Relaxed structures: amorphous Pb44La29Te27 oxide

A learned potential made each cell by melting and quenching, and DFT then relaxed it at 0 K.

A cell of the glass, with its volume free (La12O58Pb18Te11), relaxed in r2SCAN+rVV10:
99
Lattice="12.7245 0 0 0 12.7245 0 0 0 12.7245" pbc="T T T"
Te 6.945 4.665 0.347
Pb 3.851 2.812 0.563
O 12.563 4.703 0.56
Te 12.317 2.836 0.836
O 2.72 5.3 1.076
Pb 4.509 6.716 1.182
O 8.113 6.794 1.262
O 3.023 8.492 1.33
Te 7.73 8.652 1.299
La 10.371 5.62 1.366
O 10.649 3.145 1.678
O 4.11 1.13 1.912
La 1.27 6.787 2.134
O 6.12 8.724 2.252
O 11.468 7.507 2.416
Pb 6.146 0.861 2.536
O 5.42 11.436 3.191
La 3.505 9.396 3.39
O 3.573 6.989 3.485
O 0.82 8.955 3.462
O 9.751 5.294 3.731
Te 11.682 8.863 3.698
O 0.524 5.546 3.857
Te 6.741 10.511 4.17
Pb 3.255 0.7 4.34
Pb 10.172 1.973 4.322
Pb 1.745 3.803 4.302
O 5.337 1.552 4.464
O 11.976 3.016 4.824
O 2.629 10.933 4.842
Te 8.315 5.204 4.914
O 5.447 9.538 5.116
O 3.512 4.883 5.299
Te 4.315 6.586 5.34
O 11.522 7.953 5.316
O 7.199 11.866 5.382
O 8.619 3.437 5.467
La 11.743 5.329 5.593
Pb 0.593 11.099 5.623
O 3.103 8.016 5.796
O 10.824 0.845 6.245
O 9.188 6.036 6.343
Pb 9.705 11.649 6.291
Pb 6.296 1.117 6.394
O 2.51 1.972 6.452
O 1.038 4.256 6.463
O 4.188 12.578 6.476
La 0.017 2.123 6.875
La 3.719 10.182 6.9
O 1.275 12.541 7.193
O 8.597 9.115 7.289
O 1.175 9.742 7.279
O 4.27 6.255 7.37
Te 6.912 8.348 7.406
O 12.32 6.425 7.637
La 3.159 4.071 7.713
Te 3.078 0.654 7.842
O 11.051 3.718 7.772
O 4.632 1.959 8.004
La 1.726 7.467 7.958
La 10.699 8.019 8.009
O 5.995 9.891 7.971
O 8.946 12.445 8.23
Pb 8.896 4.099 8.289
O 10.77 10.557 8.287
O 3.619 11.591 8.843
O 6.999 7.537 9.105
O 3.602 8.685 9.057
Pb 0.373 10.673 9.148
Pb 10.623 0.971 9.188
O 9.854 6.017 9.238
O 1.419 2.86 9.279
Pb 11.921 5.011 9.364
O 2.285 5.787 9.387
Te 9.194 10.789 9.495
O 12.675 8.471 9.562
O 4.632 4.23 9.673
La 4.789 6.487 9.762
Pb 5.674 2.391 10.02
O 9.251 2.464 9.987
Pb 4.892 10.239 10.025
O 9.795 8.951 10.153
Te 1.796 1.607 10.632
O 10.108 11.921 10.68
O 3.647 1.641 11.024
La 8.579 7.02 10.995
O 6.526 5.66 11.545
La 1.785 5.339 11.62
O 3.646 7.02 11.7
Pb 11.742 8.701 11.747
O 11.507 2.313 11.944
Pb 2.425 8.826 11.939
O 1.517 2.832 12.066
Pb 9.207 2.071 12.16
O 10.516 6.953 12.198
O 7.218 8.758 12.25
O 0.828 7.339 12.417
O 8.746 4.419 12.51
O 6.275 2.98 12.559

A cell of the glass, with its volume free (La12O58Pb18Te11), relaxed in r2SCAN+rVV10:
99
Lattice="12.2501 0 0 0 12.2501 0 0 0 12.2501" pbc="T T T"
Pb 9.622 5.394 0.077
Pb 0.105 1.053 0.198
O 7.364 1.091 0.329
La 6.49 7.414 0.779
O 8.347 9.301 0.866
O 4.1 3.769 0.959
Pb 3.353 9.566 1.18
O 0.415 11.537 1.298
Pb 9.243 1.749 1.403
O 7.22 3.55 1.664
O 2.637 7.305 1.666
O 8.297 5.994 1.765
La 10.704 10.244 1.752
Te 0.782 7.149 1.933
Pb 7.183 10.815 1.867
Te 2.707 3.271 2.094
O 0.439 8.917 2.405
O 9.025 11.925 2.352
O 12.066 1.532 2.528
Pb 5.855 1.656 2.71
O 5.834 5.898 2.723
O 4.813 8.704 2.728
O 3.527 1.888 3.054
Te 7.339 4.801 3.072
Te 0.91 0.153 3.348
O 2.821 4.575 3.406
O 8.934 2.198 3.565
O 0.903 6.713 3.748
La 3.909 6.78 3.809
O 11.806 11.247 3.947
O 10.164 9.119 4.025
O 6.059 3.421 4.143
O 7.604 10.053 4.168
Pb 10.846 2.786 4.511
O 5.935 0.266 4.65
La 5.148 10.188 4.588
La 8.496 0.269 4.764
O 1.085 1.327 4.898
La 0.232 8.919 4.977
O 2.98 11.227 5.137
Te 8.846 9.071 5.348
O 5.496 7.901 5.377
Pb 1.22 4.588 5.466
La 3.757 1.31 5.569
O 2.595 8.571 5.646
O 9.052 3.804 5.956
O 3.059 5.949 5.967
Pb 9.529 5.924 6.114
O 10.583 1.129 6.21
Pb 6.752 3.385 6.304
O 7.206 6.044 6.394
O 8.772 10.69 6.394
O 2.533 3.047 6.504
O 0.687 10.709 6.576
O 7.804 1.396 6.695
O 0.595 7.044 6.732
O 10.58 8.791 6.693
Te 2.679 10.573 6.919
O 4.912 10.559 6.886
Te 6.275 7.553 7.035
La 0.653 1.529 7.262
Te 2.451 7.19 7.266
O 11.861 3.65 7.391
O 2.624 0.176 7.497
O 4.931 1.54 7.617
La 10.84 10.998 7.637
Pb 9.645 2.65 7.719
La 6.499 12.106 7.846
Pb 4.027 4.184 7.922
O 4.846 6.798 7.947
O 9.596 6.067 8.294
O 2.159 5.528 8.461
Pb 11.407 7.435 8.575
O 11.277 0.655 9.225
O 1.638 2.391 9.282
O 12.093 9.779 9.274
O 8.879 11.621 9.26
Pb 0.483 4.243 9.369
Pb 7.647 5.748 9.608
La 3.534 1.126 9.653
O 5.176 11.349 9.793
O 6.728 1.19 10.008
Pb 3.937 9.354 9.995
O 4.327 3.482 10.22
O 2.304 11.124 10.23
Te 9.681 0.736 10.268
Te 0.682 10.225 10.941
O 8.316 4.144 10.995
Pb 9.208 9.129 11.01
Pb 3.609 5.305 11.346
O 8.435 7 11.304
O 1.762 8.741 11.324
Te 6.25 12.142 11.315
La 6.253 3.214 11.68
O 5.721 5.697 11.662
O 10.366 12.04 11.766
O 4.749 0.875 11.882
O 4.914 8.944 12
O 11.138 9.025 12.021

A cell of the glass, with its volume free (La12O58Pb18Te11), relaxed in r2SCAN+rVV10:
99
Lattice="12.7236 0 0 0 12.7236 0 0 0 12.7236" pbc="T T T"
Pb 8.533 7.36 0.146
O 7.307 9.232 0.275
O 12.589 2.049 0.44
O 4.538 8.167 0.489
O 4.292 3.445 0.64
O 2.02 7.126 0.571
La 2.324 9.35 0.648
O 12.355 8.621 0.924
Te 11.117 9.991 0.947
O 2.149 0.045 1.186
O 12.383 11.36 1.224
O 12.469 5.437 1.449
O 6.838 6.835 2.049
Pb 5.949 8.981 1.992
O 2.11 2.821 2.252
Pb 0.498 0.923 2.489
Te 3.858 3.428 2.484
Pb 11.147 4.111 2.461
O 3.431 5.258 2.461
O 9.325 5.718 2.482
La 1.266 6.635 2.864
O 1.922 9.047 2.899
Te 3.316 11.703 2.888
O 4.289 0.561 3.219
Te 7.996 6.504 3.512
O 8.607 8.263 3.63
Pb 12.645 9.766 3.838
O 1.758 12.056 3.878
O 12.162 4.825 4.327
O 12.517 7.605 4.494
O 4.123 10.906 4.508
O 2.675 6.92 4.897
Pb 5.569 0.054 5.151
Pb 8.331 10.09 5.185
O 10.394 10.951 5.243
Pb 10.842 6.441 5.312
Pb 4.297 8.494 5.256
Pb 3.375 5.009 5.704
Pb 0.397 3.333 5.774
O 0.295 9.881 6.105
O 7.11 2.112 6.228
La 2.234 11.431 6.26
O 12.609 12.485 6.309
O 3.997 0.397 6.542
La 1.125 7.601 6.684
O 1.494 5.065 6.779
O 8.866 8.576 6.78
O 3.037 9.258 6.793
Te 11.401 11.125 6.837
Te 6.427 3.726 6.9
O 11.355 3.102 7.147
O 4.358 6.332 7.234
O 11.818 6.597 7.291
La 9.312 2.049 7.58
O 7.57 10.797 7.619
O 10.317 12.665 7.627
O 7.951 4.127 7.89
O 1.655 2.545 8.108
O 5.32 3.081 8.277
La 12.589 1.103 8.403
Te 8.228 9.191 8.443
O 1.864 12.254 8.424
Pb 10.838 5.114 8.627
La 3.423 1.292 8.658
O 2.208 7.105 8.854
Te 4.132 7.255 8.871
O 6.4 6.943 8.956
Te 6.464 12.28 9.048
O 7.895 0.755 9.065
O 9.789 9.928 9.152
La 1.889 4.626 9.3
O 10.478 1.863 9.728
O 12.028 11.765 9.798
Pb 2.939 10.848 9.948
O 12.476 4.746 9.958
Pb 12.137 9.497 9.973
Te 7.363 5.884 10.144
O 4.162 5.87 10.17
La 9.72 12.136 10.166
O 5.428 0.692 10.265
O 3.464 2.953 10.439
O 8.845 6.994 10.389
O 7.205 11.218 10.399
Pb 5.604 3.016 10.63
O 0.243 1.863 10.705
O 2.65 0.177 11.041
O 1.29 10.14 11.269
Pb 5.78 9.255 11.389
Te 11.305 2.319 11.559
O 6.626 6.385 11.84
O 10.916 10.275 11.811
O 1.916 4.816 11.861
La 0.41 12.299 11.869
O 10.738 0.565 12.003
Pb 0.141 6.252 12.143
O 4.217 10.694 12.237
La 2.062 2.641 12.373
Pb 4.349 0.093 12.495
La 3.949 5.965 12.672

A cell of the glass, with its volume free (La12O58Pb18Te11), relaxed in r2SCAN+rVV10:
99
Lattice="12.5015 0 0 0 12.5015 0 0 0 12.5015" pbc="T T T"
O 11.164 4.202 0.045
O 4.735 2.135 0.079
O 2.67 4.233 0.3
O 10.064 9.245 0.321
O 0.499 10.36 0.314
Pb 11.504 7.341 0.428
O 7.489 7.805 0.444
O 5.825 11.825 0.376
Pb 0.851 2.668 0.456
La 3.622 0.215 0.824
Pb 5.996 3.563 0.967
Te 2.742 5.907 1.1
Pb 5.333 7.982 1.051
Te 1.679 9.545 1.553
O 4.55 5.806 1.652
O 10.481 0.238 1.841
O 7.331 1.274 1.885
Te 6.82 11.972 2.048
O 9.675 6.579 2.097
Pb 8.733 8.748 2.069
O 2.388 11.071 2.392
O 9.048 3.858 2.807
O 0.327 9.151 2.762
Pb 12.479 0.195 2.892
O 5.157 12.216 2.92
O 2.918 1.431 3.146
O 6.535 7.785 3.11
La 9.338 1.451 3.473
Te 9.358 5.489 3.606
O 3.894 8.725 3.631
Pb 0.539 3.943 3.796
O 11.753 2.16 3.87
O 7.826 12.156 4.059
Te 4.274 2.18 4.198
O 11.125 5.32 4.196
Te 5.392 8.108 4.549
La 3.589 11.221 4.47
O 11.314 11.913 4.618
Pb 11.722 9.662 4.806
O 5.913 9.855 5.014
Pb 8.29 10.308 5.146
O 3.343 3.482 5.159
Pb 1.887 7.403 5.376
O 1.566 9.665 5.35
O 4.316 0.862 5.54
O 9.433 1.692 5.862
O 0.574 4.229 5.964
Pb 11.725 1.211 6.057
O 1.656 12.2 6.055
O 12.428 7.425 6.447
Pb 7.466 0.835 6.553
Pb 11.43 5.43 6.709
O 3.641 10.641 6.894
O 8.339 11.363 6.986
Te 1.72 10.686 7.143
O 11.497 10.028 7.25
La 2.502 4.226 7.316
O 3.041 7.278 7.295
Pb 4.697 8.743 7.919
La 4.021 0.565 8.058
Te 11.396 8.398 8.223
O 2.413 2.339 8.517
Pb 9.334 2.868 8.549
O 11.007 1.458 8.592
O 8.158 1.037 8.744
O 0.574 5.32 8.679
La 9.866 11.715 8.841
O 2.015 12.023 8.815
O 5.153 2.102 9.338
O 3.602 4.996 9.266
O 10.07 9.282 9.299
O 0.39 8.585 9.354
O 3.3 9.268 9.559
La 0.503 1.252 9.687
Te 5.89 5.615 9.67
La 2.451 6.996 9.747
O 5.26 11.838 9.662
O 4.983 7.23 9.907
O 7.534 6.462 10.244
Te 12.089 4.929 10.307
O 11.964 11.679 10.308
La 1.492 10.472 10.541
Pb 6.666 0.92 10.573
La 3.586 3.105 10.691
O 0.771 3.515 10.754
O 9.104 3.163 10.897
O 8.963 11.195 10.923
La 8.599 8.806 10.971
Pb 5.073 10.167 11.028
O 5.606 4.7 11.301
O 0.506 6.212 11.284
O 10.042 6.849 11.391
O 2.032 1.243 11.702
O 11.308 1.525 11.773
O 3.235 10.759 12.095
Pb 8.387 5.65 12.177
O 3.054 7.048 12.171
La 10.777 11.497 12.36
Te 10.015 2.705 12.463

A cell of the glass, with its volume free (La12O58Pb18Te11), relaxed in r2SCAN+rVV10:
99
Lattice="12.3335 0 0 0 12.3335 0 0 0 12.3335" pbc="T T T"
La 7.028 10.026 0.152
Pb 9.332 7.455 0.408
La 6.083 1.128 0.671
O 10.005 3.727 0.846
La 3.686 9.632 0.894
O 1.834 11.483 0.919
La 12.157 3.036 1.006
O 7.285 3.149 1.045
O 3.559 1.425 1.075
O 0.516 5.358 1.286
Pb 3.321 3.703 1.386
Pb 6.35 5.233 1.384
O 1.03 8.646 1.351
O 8.842 9.413 1.447
Pb 9.975 11.505 1.573
O 5.531 11.132 1.85
O 8.112 0.395 2.039
O 5.423 8.128 1.984
O 11.038 1.603 2.544
La 8.982 2.643 2.626
O 8.274 6.448 2.578
Pb 11.596 6.29 2.78
O 1.537 2.923 2.92
Te 0.714 9.741 2.867
O 5.58 1.475 3.276
O 2.555 9.845 3.285
Te 6.433 8.294 3.549
Pb 3.56 0.545 3.611
O 10.658 11.206 3.637
Pb 6.736 11.862 3.611
Pb 2.61 6.86 3.715
O 10.113 4.668 3.842
Pb 12.29 0.499 3.964
O 7.521 4.108 3.992
O 0.405 8.309 4.054
O 0.84 5.49 4.278
Te 8.536 5.647 4.271
O 6.185 6.614 4.368
O 3.278 4.727 4.451
Te 1.688 3.653 4.647
O 5.153 9.013 4.76
Pb 5.194 3.452 4.898
O 3.193 2.243 5.089
O 11.048 0.89 5.743
La 3.146 10.179 5.677
O 4.657 11.949 5.717
O 2.695 7.711 5.804
Pb 10.158 11.121 5.815
O 0.086 10.483 6.034
Pb 4.865 7.311 6.531
O 2.016 12.26 6.518
La 0.285 8.205 6.558
Pb 6.346 10.684 6.932
Pb 11.134 2.633 7.041
O 4.363 4.033 7.267
Te 7.623 3.448 7.438
O 10.433 8.773 7.356
La 3.908 1.21 7.488
O 8.901 2.078 7.505
O 4.622 9.331 7.481
O 1.808 3.158 7.647
Te 2.709 4.811 7.696
O 6.27 2.197 7.844
Te 0.878 11.508 7.817
O 1.791 9.788 7.902
O 0.138 6.36 8.128
O 7.69 8.335 8.253
O 5.378 11.882 8.594
O 11.914 1.505 8.727
O 8.743 10.879 8.692
Te 9.281 9.074 8.893
O 7.945 4.309 9.049
O 2.243 12.222 9.114
La 7.494 0.543 9.465
O 2.892 4.876 9.557
Te 11.386 6.123 9.614
La 3.85 10.241 9.622
O 3.823 2.2 9.882
La 1.318 2.577 9.982
Te 5.074 3.589 10.149
Pb 6.49 7.28 10.278
Pb 10.928 0.329 10.392
O 12.23 4.658 10.419
O 9.266 1.711 10.564
O 6.404 2.356 10.787
O 12.176 7.351 10.787
O 8.172 8.505 11.037
O 2.382 9.334 11.231
O 5.196 9.036 11.317
La 8.557 3.697 11.408
O 7.147 12.035 11.54
O 0.007 1.477 11.628
Pb 0.324 9.541 11.617
O 4.113 11.678 11.732
Pb 1.69 5.905 11.806
O 4.756 4.188 11.904
O 7.569 5.98 12.03
Te 2.6 0.406 12.098
O 1.91 3.552 12.087
